Relaxed structures from a DFT study of CH2C(C)NCHC adsorbed on Ni(111)

They can include metastable forms and reference structures, such as a clean host or a free molecule. Learned potentials proposed many of the starting structures, and made any amorphous part.

A slab (C5H3NNi64, net moment 37.2 μB), relaxed in rev-vdW-DF2 with the first 32 atoms held:
73
Lattice="9.8909 0 0 -4.9455 8.5658 0 0 0 22.5" pbc="T T F"
Ni 0 0 6
Ni 2.473 0 6
Ni 4.946 0 6
Ni 7.418 0 6
Ni -1.236 2.141 6
Ni 1.236 2.141 6
Ni 3.709 2.141 6
Ni 6.182 2.141 6
Ni -2.473 4.283 6
Ni 0 4.283 6
Ni 2.473 4.283 6
Ni 4.946 4.283 6
Ni -3.709 6.424 6
Ni -1.236 6.424 6
Ni 1.236 6.424 6
Ni 3.709 6.424 6
Ni 0 1.428 8.019
Ni 2.473 1.428 8.019
Ni 4.946 1.428 8.019
Ni 7.418 1.428 8.019
Ni -1.236 3.569 8.019
Ni 1.236 3.569 8.019
Ni 3.709 3.569 8.019
Ni 6.182 3.569 8.019
Ni -2.473 5.71 8.019
Ni 0 5.71 8.019
Ni 2.473 5.71 8.019
Ni 4.946 5.71 8.019
Ni -3.709 7.852 8.019
Ni -1.236 7.852 8.019
Ni 1.236 7.852 8.019
Ni 3.709 7.852 8.019
Ni 1.245 0.712 10.027
Ni 3.721 0.708 10.02
Ni 6.185 0.718 10.043
Ni 8.654 0.714 10.029
Ni 7.419 2.846 10.029
Ni 0.001 2.855 10.028
Ni 2.481 2.857 10.02
Ni -1.232 4.997 10.023
Ni 1.24 5 10.018
Ni 6.187 4.984 10.043
Ni -2.473 7.128 10.037
Ni 0.005 7.146 10.034
Ni 2.481 7.133 10.035
Ni 4.947 7.13 10.03
Ni 4.953 2.867 10.056
Ni 3.73 4.986 10.059
Ni 0.008 0.006 12.018
Ni -1.191 2.118 12.033
Ni 1.236 2.139 12.02
Ni 3.657 2.115 12.039
Ni 0.022 4.284 12.022
Ni 2.438 4.28 12.003
Ni -1.218 6.423 12.021
Ni 1.233 6.426 12.026
Ni 3.685 6.442 12.049
Ni -3.693 6.458 12.031
Ni -2.49 8.546 12.028
Ni 2.507 8.544 12.024
Ni -2.387 4.291 12.059
Ni 0.002 8.534 12.128
Ni 6.212 2.109 12.17
Ni 4.886 4.357 12.227
C 6.356 3.592 13.245
C 4.865 1.398 13.273
C 4.95 5.323 14.126
H 5.732 6.099 14.147
C 5.39 3.96 14.241
C 4.636 1.806 14.627
H 4.027 5.601 14.644
N 4.783 3.036 15.058
H 4.266 1.063 15.346

A slab (C5H3NNi64, net moment 36.2 μB), relaxed in rev-vdW-DF2 with the first 32 atoms held:
73
Lattice="9.8909 0 0 -4.9455 8.5658 0 0 0 22.5" pbc="T T F"
Ni 0 0 6
Ni 2.473 0 6
Ni 4.946 0 6
Ni 7.418 0 6
Ni -1.236 2.141 6
Ni 1.236 2.141 6
Ni 3.709 2.141 6
Ni 6.182 2.141 6
Ni -2.473 4.283 6
Ni 0 4.283 6
Ni 2.473 4.283 6
Ni 4.946 4.283 6
Ni -3.709 6.424 6
Ni -1.236 6.424 6
Ni 1.236 6.424 6
Ni 3.709 6.424 6
Ni 0 1.428 8.019
Ni 2.473 1.428 8.019
Ni 4.946 1.428 8.019
Ni 7.418 1.428 8.019
Ni -1.236 3.569 8.019
Ni 1.236 3.569 8.019
Ni 3.709 3.569 8.019
Ni 6.182 3.569 8.019
Ni -2.473 5.71 8.019
Ni 0 5.71 8.019
Ni 2.473 5.71 8.019
Ni 4.946 5.71 8.019
Ni -3.709 7.852 8.019
Ni -1.236 7.852 8.019
Ni 1.236 7.852 8.019
Ni 3.709 7.852 8.019
Ni 1.245 0.724 10.048
Ni 3.716 0.696 10.01
Ni 6.182 0.726 10.049
Ni 8.661 0.712 10.032
Ni 0 2.848 10.037
Ni 2.473 2.855 10.025
Ni 4.949 2.854 10.007
Ni -1.221 4.983 10.039
Ni 1.234 4.992 10.024
Ni 3.723 5.003 10.021
Ni 6.2 4.997 10.016
Ni -2.462 7.132 10.025
Ni 0.024 7.123 10.048
Ni 2.479 7.132 10.047
Ni 7.408 2.847 10.055
Ni 4.943 7.133 10.051
Ni 0.005 0.001 12.036
Ni 7.415 0.038 12.027
Ni 3.688 2.072 12.016
Ni 8.614 2.122 12.04
Ni -2.439 4.298 12.026
Ni 2.549 4.309 12.013
Ni 5 4.324 12.04
Ni -3.69 6.432 12.029
Ni -1.229 6.412 12.024
Ni -2.477 8.539 12.026
Ni -0.002 8.533 12.018
Ni -0.009 4.254 12.118
Ni 1.258 6.451 12.098
Ni 3.727 6.461 12.097
Ni 1.218 2.107 12.153
Ni 6.152 2.154 12.203
C 4.773 2.933 13.214
C 1.286 3.565 13.253
C 2.348 5.711 13.804
C 2.29 4.259 14.024
H 1.371 6.232 14.002
H 3.163 6.222 14.343
C 4.258 3.063 14.572
N 3.164 3.664 14.908
H 4.849 2.612 15.381

A slab (C5H3NNi64, net moment 37.2 μB), relaxed in rev-vdW-DF2 with the first 32 atoms held:
73
Lattice="9.8909 0 0 -4.9455 8.5658 0 0 0 22.5" pbc="T T F"
Ni 0 0 6
Ni 2.473 0 6
Ni 4.946 0 6
Ni 7.418 0 6
Ni -1.236 2.141 6
Ni 1.236 2.141 6
Ni 3.709 2.141 6
Ni 6.182 2.141 6
Ni -2.473 4.283 6
Ni 0 4.283 6
Ni 2.473 4.283 6
Ni 4.946 4.283 6
Ni -3.709 6.424 6
Ni -1.236 6.424 6
Ni 1.236 6.424 6
Ni 3.709 6.424 6
Ni 0 1.428 8.019
Ni 2.473 1.428 8.019
Ni 4.946 1.428 8.019
Ni 7.418 1.428 8.019
Ni -1.236 3.569 8.019
Ni 1.236 3.569 8.019
Ni 3.709 3.569 8.019
Ni 6.182 3.569 8.019
Ni -2.473 5.71 8.019
Ni 0 5.71 8.019
Ni 2.473 5.71 8.019
Ni 4.946 5.71 8.019
Ni -3.709 7.852 8.019
Ni -1.236 7.852 8.019
Ni 1.236 7.852 8.019
Ni 3.709 7.852 8.019
Ni 1.244 0.705 10.028
Ni 3.719 0.709 10.027
Ni 6.189 0.715 10.033
Ni 7.434 2.849 10.046
Ni 2.474 2.852 10.024
Ni 4.953 2.857 10.021
Ni -1.233 4.989 10.017
Ni 1.245 4.994 10.015
Ni 3.721 4.992 10.026
Ni 6.197 4.986 10.043
Ni -2.463 7.124 10.035
Ni 0.001 7.13 10.038
Ni 2.478 7.141 10.023
Ni 4.954 7.139 10.03
Ni 8.666 0.724 10.052
Ni -0.01 2.842 10.061
Ni 1.286 2.124 12.014
Ni 3.702 2.132 12.024
Ni 0.068 4.289 12.035
Ni 2.488 4.273 12.021
Ni 4.918 4.287 12.03
Ni 1.268 6.427 12.019
Ni 3.721 6.407 12.017
Ni 6.167 6.438 12.02
Ni -4.909 8.538 12.042
Ni 2.475 8.518 12.019
Ni -2.454 8.555 12.03
Ni 0.002 8.552 12.033
Ni 6.115 2.107 12.063
Ni -1.223 6.455 12.122
Ni -2.483 4.305 12.158
Ni -1.169 2.051 12.258
C 7.245 2.833 13.249
C -1.132 5.021 13.258
H 7.903 0.343 14.172
C 8.664 1.138 14.177
C 8.199 2.49 14.27
C -0.94 4.649 14.629
H -0.302 0.881 14.7
N -1.109 3.432 15.082
H -0.592 5.409 15.341

A slab (C5H3NNi64, net moment 37.3 μB), relaxed in rev-vdW-DF2 with the first 32 atoms held:
73
Lattice="9.8909 0 0 -4.9455 8.5658 0 0 0 22.5" pbc="T T F"
Ni 0 0 6
Ni 2.473 0 6
Ni 4.946 0 6
Ni 7.418 0 6
Ni -1.236 2.141 6
Ni 1.236 2.141 6
Ni 3.709 2.141 6
Ni 6.182 2.141 6
Ni -2.473 4.283 6
Ni 0 4.283 6
Ni 2.473 4.283 6
Ni 4.946 4.283 6
Ni -3.709 6.424 6
Ni -1.236 6.424 6
Ni 1.236 6.424 6
Ni 3.709 6.424 6
Ni 0 1.428 8.019
Ni 2.473 1.428 8.019
Ni 4.946 1.428 8.019
Ni 7.418 1.428 8.019
Ni -1.236 3.569 8.019
Ni 1.236 3.569 8.019
Ni 3.709 3.569 8.019
Ni 6.182 3.569 8.019
Ni -2.473 5.71 8.019
Ni 0 5.71 8.019
Ni 2.473 5.71 8.019
Ni 4.946 5.71 8.019
Ni -3.709 7.852 8.019
Ni -1.236 7.852 8.019
Ni 1.236 7.852 8.019
Ni 3.709 7.852 8.019
Ni 1.25 0.717 10.045
Ni 6.19 0.717 10.021
Ni 8.669 0.709 10.037
Ni 2.485 2.849 10.028
Ni 4.946 2.843 10.041
Ni 7.416 2.848 10.031
Ni 0.003 2.85 10.024
Ni -1.237 4.991 10.02
Ni 1.241 4.988 10.029
Ni 3.715 4.985 10.03
Ni 6.187 4.997 10.035
Ni 0.002 7.134 10.018
Ni 2.477 7.136 10.028
Ni 4.958 7.135 10.03
Ni 3.702 0.705 10.058
Ni -2.468 7.156 10.062
Ni -1.234 2.144 12.018
Ni -2.464 4.267 12.026
Ni -0.007 4.287 12.021
Ni 2.477 4.316 12.03
Ni 4.958 4.304 12.024
Ni -1.206 6.386 12.006
Ni 1.25 6.41 12.021
Ni 3.711 6.411 12.02
Ni 6.188 6.378 12.048
Ni 0.059 8.516 12.04
Ni 2.51 8.543 12.03
Ni 4.918 8.549 12.029
Ni 6.225 2.143 12.127
Ni 1.196 2.199 12.061
Ni 3.736 2.166 12.17
Ni -2.504 8.463 12.242
C 2.381 1.56 13.248
C 5.029 1.354 13.269
C -3.366 8.057 14.147
H -4.428 8.352 14.157
C 2.547 0.546 14.252
C 4.794 0.956 14.626
H -3.153 7.117 14.664
N 3.653 0.478 15.063
H 5.624 1.004 15.343

A slab (C5H3NNi64, net moment 36.3 μB), relaxed in rev-vdW-DF2 with the first 32 atoms held:
73
Lattice="9.8909 0 0 -4.9455 8.5658 0 0 0 22.5" pbc="T T F"
Ni 0 0 6
Ni 2.473 0 6
Ni 4.946 0 6
Ni 7.418 0 6
Ni -1.236 2.141 6
Ni 1.236 2.141 6
Ni 3.709 2.141 6
Ni 6.182 2.141 6
Ni -2.473 4.283 6
Ni 0 4.283 6
Ni 2.473 4.283 6
Ni 4.946 4.283 6
Ni -3.709 6.424 6
Ni -1.236 6.424 6
Ni 1.236 6.424 6
Ni 3.709 6.424 6
Ni 0 1.428 8.019
Ni 2.473 1.428 8.019
Ni 4.946 1.428 8.019
Ni 7.418 1.428 8.019
Ni -1.236 3.569 8.019
Ni 1.236 3.569 8.019
Ni 3.709 3.569 8.019
Ni 6.182 3.569 8.019
Ni -2.473 5.71 8.019
Ni 0 5.71 8.019
Ni 2.473 5.71 8.019
Ni 4.946 5.71 8.019
Ni -3.709 7.852 8.019
Ni -1.236 7.852 8.019
Ni 1.236 7.852 8.019
Ni 3.709 7.852 8.019
Ni 1.238 0.709 10.027
Ni 6.19 0.709 10.047
Ni 8.643 0.698 10.048
Ni 0.008 2.839 10.009
Ni 2.479 2.865 10.047
Ni 4.956 2.854 10.033
Ni 7.434 2.868 10.049
Ni -1.226 4.997 10.006
Ni 1.251 4.996 10.023
Ni 3.725 4.987 10.037
Ni -2.48 7.14 10.017
Ni -0.001 7.146 10.02
Ni 2.487 7.133 10.025
Ni 4.943 7.123 10.038
Ni 3.724 0.709 10.051
Ni 6.206 4.991 10.055
Ni 2.474 0.01 12.029
Ni -1.208 2.11 12.018
Ni 1.264 2.116 12.026
Ni 3.731 2.143 12.034
Ni 6.212 2.18 12.027
Ni 0.047 4.216 12.013
Ni 5.012 4.264 12.045
Ni 1.184 6.449 12.011
Ni 6.171 6.439 12.028
Ni -1.265 6.473 12.039
Ni -4.932 8.552 12.024
Ni 4.954 0.036 12.096
Ni 7.421 0.029 12.099
Ni 3.742 6.393 12.117
Ni 2.514 4.245 12.151
Ni -2.414 4.297 12.202
C -1.036 5.081 13.213
C 2.452 5.704 13.252
C 1.395 7.854 13.804
C 1.45 6.4 14.022
H 2.376 8.37 14.001
H 0.583 8.364 14.347
C -0.52 5.208 14.569
N 0.576 5.809 14.905
H -1.112 4.76 15.38
